Relaxed surfaces of NiPd4 (P-3m1)

Miller indices refer to the conventional cell with roughly a = 2.7 Å, c = 11.1 Å. A slab's termination, or an adsorbate's site, needn't be the most stable one. Unless it was free, the lattice is the bulk crystal's, which may come from another functional.

A (0001) slab (1 Ni and 4 Pd atoms, net moment 1.9 μB), relaxed in r2SCAN:
5
Lattice="2.7345 0 0 -1.3673 2.3682 0 0 0 22.9944" pbc="T T F"
Pd 0 1.579 7.155
Pd 1.367 0.789 9.473
Ni 0 0 11.497
Pd 0 1.579 13.521
Pd 1.367 0.789 15.839

A (01-11) slab (5 Ni and 20 Pd atoms, net moment 12.1 μB), relaxed in r2SCAN:
25
Lattice="2.7345 0 0 -1.3673 11.2882 0 0 0 24.801" pbc="T T F"
Pd 1.367 6.707 7.295
Pd 0 9.122 7.509
Ni 1.367 11.257 7.933
Pd 1.367 2.11 8.077
Pd 0 4.522 8.265
Pd 0 7.188 9.563
Pd 1.367 9.619 9.826
Ni 1.367 0.506 10.127
Pd 0 2.648 10.392
Pd 1.367 5.06 10.625
Pd 1.367 7.707 11.856
Pd 0 10.133 12.112
Ni 0 0.994 12.4
Pd 1.367 3.142 12.689
Pd 0 5.569 12.945
Pd 0 8.215 14.176
Pd 1.367 10.627 14.409
Ni 1.367 1.481 14.674
Pd 0 3.657 14.975
Pd 1.367 6.087 15.238
Pd 1.367 8.753 16.536
Pd 0 11.166 16.724
Ni 0 2.019 16.868
Pd 1.367 4.153 17.292
Pd 0 6.568 17.506

A (01-12) slab (5 Ni and 20 Pd atoms, net moment 12.1 μB), relaxed in r2SCAN:
25
Lattice="2.7345 0 0 0 12.0104 0 0 0 23.5199" pbc="T T F"
Pd 0 4.621 7.173
Pd 1.367 2.173 7.33
Ni 0 0.021 7.54
Pd 1.367 9.83 7.508
Pd 0 7.366 7.63
Pd 1.367 5.583 9.32
Pd 0 3.128 9.506
Ni 1.367 0.963 9.616
Pd 0 10.764 9.696
Pd 1.367 8.309 9.83
Pd 0 6.509 11.497
Pd 1.367 4.051 11.671
Ni 0 1.868 11.76
Pd 1.367 11.695 11.849
Pd 0 9.237 12.023
Pd 1.367 7.437 13.69
Pd 0 4.982 13.824
Ni 1.367 2.773 13.904
Pd 0 0.608 14.014
Pd 1.367 10.163 14.2
Pd 0 8.38 15.89
Ni 0 3.715 15.979
Pd 1.367 5.916 16.012
Pd 1.367 1.563 16.19
Pd 0 11.125 16.347

A (10-10) slab (5 Ni and 20 Pd atoms, net moment 12.1 μB), relaxed in r2SCAN with the first 10 atoms held:
25
Lattice="2.7345 0 0 0 11.037 0 0 0 26.1209" pbc="T T F"
Ni 0 0 11.087
Pd 1.367 2.033 11.876
Pd 1.367 6.68 11.876
Pd 0 4.357 12.666
Pd 0 9.004 12.666
Ni 1.367 0 13.455
Pd 0 2.033 14.245
Pd 0 6.68 14.245
Pd 1.367 4.357 15.034
Pd 1.367 9.004 15.034
Pd 1.367 6.699 7.238
Pd 0 4.393 7.939
Pd 0 9.021 7.96
Ni 1.367 11.011 8.86
Pd 0 2.046 9.432
Pd 0 6.661 9.55
Pd 1.367 4.328 10.297
Pd 1.367 8.98 10.324
Ni 0 11.025 15.787
Pd 1.367 2.075 16.561
Pd 1.367 6.667 16.683
Pd 0 4.377 17.432
Pd 0 8.985 17.406
Ni 1.367 0.013 18.001
Pd 0 1.974 18.882
